Relaxed structures: Pm-3m MgAg(100) on Fm-3m YSb(100)

9 cells of MgAg(100) on 5 of YSb(100), with [001] along [01-3]; the film is strained by −0.7% and −0.7% in the plane and +1.1% along its normal. The learned potential PET-MAD placed the film on the substrate, for up to three pairs of terminations. DFT then relaxed up to 6 Å on each side of the interface, with the rest of the substrate held and the rest of the film rigid, and the same atoms of each slab alone.

The interface (36 Ag, 36 Mg, 20 Sb and 20 Y atoms), relaxed in r2SCAN+rVV10:
112
Lattice="4.3787 8.7574 0 -8.7574 4.3787 0 0 0 38.4" pbc="T T F"
Sb -0.003 0.008 7.552
Sb -4.381 4.386 7.552
Sb -0.003 4.386 7.552
Sb -4.381 8.765 7.552
Sb -0.003 8.765 7.552
Y -2.193 2.198 7.801
Y -6.572 6.577 7.801
Y -2.193 6.577 7.801
Y 2.186 6.577 7.801
Y -2.193 10.955 7.801
Y 0.001 0.006 10.71
Y -4.378 4.385 10.71
Y 0.001 4.385 10.71
Y -4.378 8.764 10.71
Y 0.001 8.764 10.71
Sb -2.191 2.196 10.79
Sb -6.569 6.575 10.79
Sb -2.191 6.575 10.79
Sb 2.188 6.575 10.79
Sb -2.191 10.953 10.79
Y -2.2 2.189 13.837
Sb -4.382 4.383 13.805
Sb 0.005 4.385 13.81
Y -6.561 6.576 13.843
Y -2.188 6.563 13.842
Sb -4.383 8.767 13.814
Sb 0 8.753 13.804
Sb 4.371 8.759 13.806
Y -2.196 10.958 13.838
Y 2.188 6.572 13.858
Y -0.023 0.107 16.816
Y 0.008 4.257 16.82
Y -4.372 4.378 16.826
Y -0.122 8.749 16.811
Y -4.271 8.781 16.829
Sb -2.269 2.148 16.948
Sb -2.152 6.496 16.969
Sb -6.496 6.602 16.971
Sb -2.229 11.027 16.952
Sb 2.174 6.574 17.259
Ag -6.032 8.725 19.332
Ag -0.095 5.928 19.362
Ag 1.471 8.746 19.392
Ag -4.45 11.563 19.363
Ag -1.513 2.966 19.475
Ag -7.391 5.784 19.475
Ag -3.065 7.268 19.476
Ag -1.488 10.178 19.474
Ag -4.468 4.385 19.788
Mg -0.772 0.673 21.045
Mg 0.621 3.687 21.049
Mg -3.78 9.432 21.03
Mg -3.699 2.102 21.092
Mg -6.738 3.601 21.096
Mg -2.19 5.121 21.108
Mg 2.108 6.54 21.07
Mg -5.231 6.647 21.112
Mg -0.772 8.043 21.05
Ag -1.535 2.883 22.696
Ag -7.386 5.84 22.704
Ag -2.985 7.289 22.701
Ag -1.562 10.198 22.692
Ag -4.469 4.363 22.759
Ag -0.061 5.861 22.764
Ag 1.416 8.722 22.752
Ag -5.95 8.771 22.77
Ag -4.486 11.623 22.756
Mg -0.813 0.716 24.386
Mg -3.732 2.175 24.386
Mg -6.651 3.635 24.386
Mg 0.647 3.635 24.386
Mg -2.273 5.095 24.386
Mg -5.192 6.554 24.386
Mg 2.106 6.554 24.386
Mg -0.813 8.014 24.386
Mg -3.732 9.473 24.386
Ag -1.543 2.905 26.048
Ag -4.462 4.365 26.048
Ag -7.381 5.824 26.048
Ag -0.083 5.824 26.048
Ag -3.002 7.284 26.048
Ag -5.921 8.743 26.048
Ag 1.376 8.743 26.048
Ag -1.543 10.203 26.048
Ag -4.462 11.663 26.048
Mg -0.813 0.715 27.666
Mg -3.732 2.174 27.666
Mg -6.651 3.634 27.666
Mg 0.647 3.634 27.666
Mg -2.272 5.094 27.666
Mg -5.192 6.553 27.666
Mg 2.106 6.553 27.666
Mg -0.813 8.013 27.666
Mg -3.732 9.472 27.666
Ag -1.543 2.906 29.346
Ag -4.462 4.365 29.346
Ag -7.381 5.825 29.346
Ag -0.083 5.825 29.346
Ag -3.002 7.285 29.346
Ag -5.921 8.744 29.346
Ag 1.376 8.744 29.346
Ag -1.543 10.204 29.346
Ag -4.462 11.663 29.346
Mg -0.813 0.715 30.912
Mg -3.732 2.175 30.912
Mg -6.651 3.635 30.912
Mg 0.646 3.635 30.912
Mg -2.273 5.094 30.912
Mg -5.192 6.554 30.912
Mg 2.106 6.554 30.912
Mg -0.813 8.013 30.912
Mg -3.732 9.473 30.912

The strained slab of Pm-3m MgAg(100) alone (36 Ag and 36 Mg atoms), relaxed in r2SCAN+rVV10:
72
Lattice="4.3787 8.7574 0 -8.7574 4.3787 0 0 0 25.6" pbc="T T F"
Ag -1.543 2.903 7.095
Ag -4.463 4.363 7.095
Ag -7.382 5.822 7.095
Ag -0.084 5.822 7.095
Ag -3.003 7.282 7.095
Ag -5.922 8.742 7.095
Ag 1.376 8.742 7.095
Ag -1.543 10.201 7.095
Ag -4.463 11.661 7.095
Mg -0.814 0.713 8.667
Mg -3.733 2.173 8.667
Mg -6.652 3.632 8.667
Mg 0.646 3.632 8.667
Mg -2.273 5.092 8.667
Mg -5.192 6.552 8.667
Mg 2.105 6.551 8.667
Mg -0.814 8.011 8.667
Mg -3.733 9.471 8.667
Ag -1.544 2.904 10.347
Ag -4.464 4.364 10.347
Ag -7.383 5.823 10.347
Ag -0.085 5.823 10.347
Ag -3.004 7.283 10.347
Ag -5.923 8.742 10.347
Ag 1.375 8.742 10.347
Ag -1.544 10.202 10.347
Ag -4.464 11.661 10.347
Mg -0.814 0.714 11.978
Mg -3.733 2.173 11.978
Mg -6.652 3.633 11.978
Mg 0.646 3.633 11.978
Mg -2.273 5.092 11.978
Mg -5.192 6.552 11.978
Mg 2.106 6.552 11.978
Mg -0.814 8.011 11.978
Mg -3.733 9.471 11.978
Ag -1.543 2.903 13.64
Ag -4.463 4.362 13.64
Ag -7.382 5.822 13.64
Ag -0.084 5.822 13.64
Ag -3.003 7.282 13.64
Ag -5.922 8.741 13.64
Ag 1.376 8.741 13.64
Ag -1.543 10.201 13.64
Ag -4.463 11.66 13.64
Mg -0.814 0.712 15.258
Mg -3.733 2.172 15.258
Mg -6.652 3.631 15.258
Mg 0.646 3.632 15.258
Mg -2.273 5.091 15.258
Mg -5.192 6.551 15.258
Mg 2.106 6.551 15.258
Mg -0.813 8.01 15.258
Mg -3.733 9.47 15.258
Ag -1.543 2.903 16.939
Ag -4.463 4.363 16.939
Ag -7.382 5.822 16.939
Ag -0.084 5.822 16.939
Ag -3.003 7.282 16.939
Ag -5.922 8.742 16.939
Ag 1.376 8.742 16.939
Ag -1.543 10.201 16.939
Ag -4.463 11.661 16.939
Mg -0.814 0.713 18.505
Mg -3.733 2.173 18.505
Mg -6.652 3.632 18.505
Mg 0.646 3.632 18.505
Mg -2.273 5.092 18.505
Mg -5.192 6.551 18.505
Mg 2.105 6.551 18.505
Mg -0.814 8.011 18.505
Mg -3.733 9.47 18.505

The interface (36 Ag, 36 Mg, 20 Sb and 20 Y atoms), relaxed in r2SCAN+rVV10:
112
Lattice="4.3787 8.7574 0 -8.7574 4.3787 0 0 0 38.4" pbc="T T F"
Sb -0.003 0.008 7.392
Sb -4.381 4.386 7.392
Sb -0.003 4.386 7.392
Sb -4.381 8.765 7.392
Sb -0.003 8.765 7.392
Y -2.193 2.198 7.641
Y -6.572 6.577 7.641
Y -2.193 6.577 7.641
Y 2.186 6.577 7.641
Y -2.193 10.955 7.641
Y 0.001 0.006 10.55
Y -4.378 4.385 10.55
Y 0.001 4.385 10.55
Y -4.378 8.764 10.55
Y 0.001 8.764 10.55
Sb -2.191 2.196 10.63
Sb -6.569 6.575 10.63
Sb -2.191 6.575 10.63
Sb 2.188 6.575 10.63
Sb -2.191 10.953 10.63
Sb 0.002 0.008 13.626
Sb -0.012 4.379 13.623
Sb -4.376 8.756 13.622
Sb -0.006 8.768 13.63
Y -2.195 2.199 13.718
Sb -4.383 4.382 13.69
Y -6.575 6.566 13.708
Y -2.198 6.573 13.711
Y 2.188 6.572 13.653
Y -2.186 10.95 13.718
Y -0.031 4.467 16.59
Y -4.445 8.72 16.587
Y 0.087 8.768 16.605
Y -4.365 13.075 16.596
Y -4.425 4.392 16.721
Sb 2.199 6.559 16.727
Sb -6.642 6.594 16.928
Sb -2.186 6.62 16.943
Sb -2.148 2.195 16.987
Sb -2.209 10.884 16.988
Mg -3.94 2.138 19.481
Mg -6.823 3.726 19.528
Mg -2.312 5.027 19.497
Mg 1.952 6.548 19.537
Mg -5.241 6.642 19.53
Mg -1.023 0.801 19.634
Mg -1.054 7.974 19.617
Mg 0.582 3.561 19.695
Mg -3.805 9.58 19.705
Ag -4.566 4.377 21.003
Ag 1.186 8.75 21.134
Ag -0.22 5.815 21.18
Ag -6.023 8.773 21.212
Ag -4.623 11.733 21.18
Ag -1.709 2.925 21.264
Ag -7.497 5.818 21.258
Ag -3.136 7.271 21.252
Ag -1.646 10.241 21.267
Mg -3.868 2.208 22.843
Mg -6.761 3.652 22.836
Mg -2.425 5.104 22.842
Mg -5.321 6.544 22.834
Mg 1.966 6.58 22.826
Mg -0.976 0.734 22.861
Mg 0.522 3.646 22.872
Mg -0.948 8.015 22.862
Mg -3.859 9.512 22.871
Ag -1.678 2.921 24.484
Ag -4.597 4.381 24.484
Ag -7.516 5.84 24.484
Ag -0.218 5.84 24.484
Ag -3.137 7.3 24.484
Ag -6.056 8.759 24.484
Ag 1.241 8.759 24.484
Ag -1.678 10.219 24.484
Ag -4.597 11.679 24.484
Mg -0.948 0.732 26.146
Mg -3.867 2.192 26.146
Mg -6.786 3.651 26.146
Mg 0.512 3.651 26.146
Mg -2.408 5.111 26.146
Mg -5.327 6.57 26.146
Mg 1.971 6.57 26.146
Mg -0.948 8.03 26.146
Mg -3.867 9.489 26.146
Ag -1.679 2.923 27.779
Ag -4.598 4.382 27.779
Ag -7.517 5.842 27.779
Ag -0.219 5.842 27.779
Ag -3.139 7.301 27.779
Ag -6.058 8.761 27.779
Ag 1.24 8.761 27.779
Ag -1.679 10.22 27.779
Ag -4.598 11.68 27.779
Mg -0.949 0.731 29.458
Mg -3.868 2.191 29.458
Mg -6.787 3.65 29.458
Mg 0.511 3.65 29.458
Mg -2.409 5.11 29.458
Mg -5.328 6.569 29.458
Mg 1.97 6.569 29.458
Mg -0.949 8.029 29.458
Mg -3.868 9.489 29.458
Ag -1.679 2.921 31.029
Ag -4.598 4.381 31.029
Ag -7.517 5.84 31.029
Ag -0.219 5.84 31.029
Ag -3.138 7.3 31.029
Ag -6.057 8.759 31.029
Ag 1.24 8.759 31.029
Ag -1.679 10.219 31.029
Ag -4.598 11.678 31.029

The strained slab of Pm-3m MgAg(100) alone (36 Ag and 36 Mg atoms), relaxed in r2SCAN+rVV10:
72
Lattice="4.3787 8.7574 0 -8.7574 4.3787 0 0 0 25.6" pbc="T T F"
Mg -0.951 0.734 7.108
Mg -3.87 2.191 7.108
Mg -6.789 3.651 7.107
Mg 0.508 3.65 7.108
Mg -2.41 5.112 7.108
Mg -5.33 6.569 7.108
Mg 1.969 6.57 7.108
Mg -0.951 8.03 7.109
Mg -3.871 9.491 7.108
Ag -4.599 4.38 8.648
Ag -7.519 5.839 8.65
Ag -0.22 5.84 8.648
Ag -3.141 7.302 8.648
Ag -6.059 8.758 8.649
Ag 1.24 8.759 8.649
Ag -1.682 10.22 8.648
Ag -4.6 11.681 8.648
Ag -1.683 2.923 8.65
Mg -0.951 0.733 10.323
Mg -3.871 2.191 10.323
Mg -6.789 3.651 10.323
Mg 0.509 3.651 10.323
Mg -2.411 5.112 10.323
Mg -5.329 6.57 10.323
Mg 1.969 6.57 10.323
Mg -0.951 8.03 10.322
Mg -3.87 9.49 10.322
Ag -1.681 2.921 11.966
Ag -4.6 4.381 11.966
Ag -7.519 5.84 11.966
Ag -0.221 5.84 11.966
Ag -3.141 7.3 11.966
Ag -6.06 8.76 11.966
Ag 1.238 8.76 11.966
Ag -1.681 10.219 11.966
Ag -4.6 11.679 11.966
Mg -0.951 0.732 13.628
Mg -3.87 2.192 13.628
Mg -6.789 3.651 13.628
Mg 0.508 3.651 13.628
Mg -2.411 5.111 13.628
Mg -5.33 6.57 13.628
Mg 1.968 6.57 13.628
Mg -0.951 8.03 13.628
Mg -3.87 9.489 13.628
Ag -1.682 2.923 15.26
Ag -4.601 4.382 15.26
Ag -7.52 5.842 15.26
Ag -0.223 5.842 15.26
Ag -3.142 7.301 15.26
Ag -6.061 8.761 15.26
Ag 1.237 8.761 15.26
Ag -1.682 10.22 15.26
Ag -4.601 11.68 15.26
Mg -0.952 0.731 16.94
Mg -3.871 2.191 16.94
Mg -6.79 3.65 16.94
Mg 0.507 3.65 16.94
Mg -2.412 5.11 16.94
Mg -5.331 6.569 16.94
Mg 1.967 6.569 16.94
Mg -0.952 8.029 16.94
Mg -3.871 9.489 16.94
Ag -1.682 2.921 18.511
Ag -4.601 4.381 18.511
Ag -7.52 5.84 18.511
Ag -0.222 5.84 18.511
Ag -3.141 7.3 18.511
Ag -6.061 8.759 18.511
Ag 1.237 8.759 18.511
Ag -1.682 10.219 18.511
Ag -4.601 11.678 18.511
